Relaxed structures: RaCrS2

In RaCrS2, the spins of the Cr atoms were started parallel, alternating in sign from one plane of Cr to the next, or absent. Indices refer to the conventional cell of the ordered crystal (P4/nmm). The atoms, the lattice and the sizes of the moments relaxed in each state.

RaCrS2 (P4/nmm), spins ferromagnetic, relaxed in r2SCAN:
{"group": "P4/nmm", "origin": 2, "cell": {"a": 4.678, "c": 9.313}, "sites": [["Cr", "2c", 0.25, 0.25, 0.0819], ["Ra", "2c", 0.25, 0.25, 0.6906], ["S", "2a", 0.25, 0.75, 0], ["S", "2c", 0.25, 0.25, 0.3443]]}

RaCrS2 (P4/nmm), spins ferromagnetic, relaxed in PBEsol:
{"group": "P4/nmm", "origin": 2, "cell": {"a": 4.596, "c": 9.094}, "sites": [["Cr", "2c", 0.25, 0.25, 0.0845], ["Ra", "2c", 0.25, 0.25, 0.6941], ["S", "2a", 0.25, 0.75, 0], ["S", "2c", 0.25, 0.25, 0.3445]]}

RaCrS2 (P4/nmm), spins alternating (100) planes, relaxed in r2SCAN:
{"group": "P4/nmm", "origin": 2, "cell": {"a": 4.666, "c": 9.333}, "sites": [["Cr", "2c", 0.25, 0.25, 0.0806], ["Ra", "2c", 0.25, 0.25, 0.6895], ["S", "2a", 0.25, 0.75, 0], ["S", "2c", 0.25, 0.25, 0.3438]]}

RaCrS2 (P4/nmm), spins alternating (100) planes, relaxed in PBEsol:
{"group": "P4/nmm", "origin": 2, "cell": {"a": 4.573, "c": 9.101}, "sites": [["Cr", "2c", 0.25, 0.25, 0.0841], ["Ra", "2c", 0.25, 0.25, 0.694], ["S", "2a", 0.25, 0.75, 0], ["S", "2c", 0.25, 0.25, 0.3439]]}

RaCrS2 (started in P4/nmm), spins alternating (110) planes, relaxed in r2SCAN:
{"group": "Cmme", "cell": {"a": 6.601, "b": 6.616, "c": 9.325}, "sites": [["Cr", "4g", 0, 0.25, 0.0772], ["Ra", "4g", 0, 0.25, 0.6879], ["S", "4a", 0.25, 0, 0], ["S", "4g", 0, 0.25, 0.3425]]}

RaCrS2 (started in P4/nmm), spins alternating (110) planes, relaxed in PBEsol:
{"group": "Cmme", "cell": {"a": 6.448, "b": 6.477, "c": 9.088}, "sites": [["Cr", "4g", 0, 0.25, 0.0811], ["Ra", "4g", 0, 0.25, 0.6924], ["S", "4a", 0.25, 0, 0], ["S", "4g", 0, 0.25, 0.3417]]}

RaCrS2 (P4/nmm), no spin, relaxed in r2SCAN:
{"group": "P4/nmm", "origin": 2, "cell": {"a": 4.517, "c": 9.168}, "sites": [["Cr", "2c", 0.25, 0.25, 0.0879], ["Ra", "2c", 0.25, 0.25, 0.6922], ["S", "2a", 0.25, 0.75, 0], ["S", "2c", 0.25, 0.25, 0.3358]]}

RaCrS2 (P4/nmm), no spin, relaxed in PBEsol:
{"group": "P4/nmm", "origin": 2, "cell": {"a": 4.458, "c": 8.92}, "sites": [["Cr", "2c", 0.25, 0.25, 0.0843], ["Ra", "2c", 0.25, 0.25, 0.6952], ["S", "2a", 0.25, 0.75, 0], ["S", "2c", 0.25, 0.25, 0.3349]]}
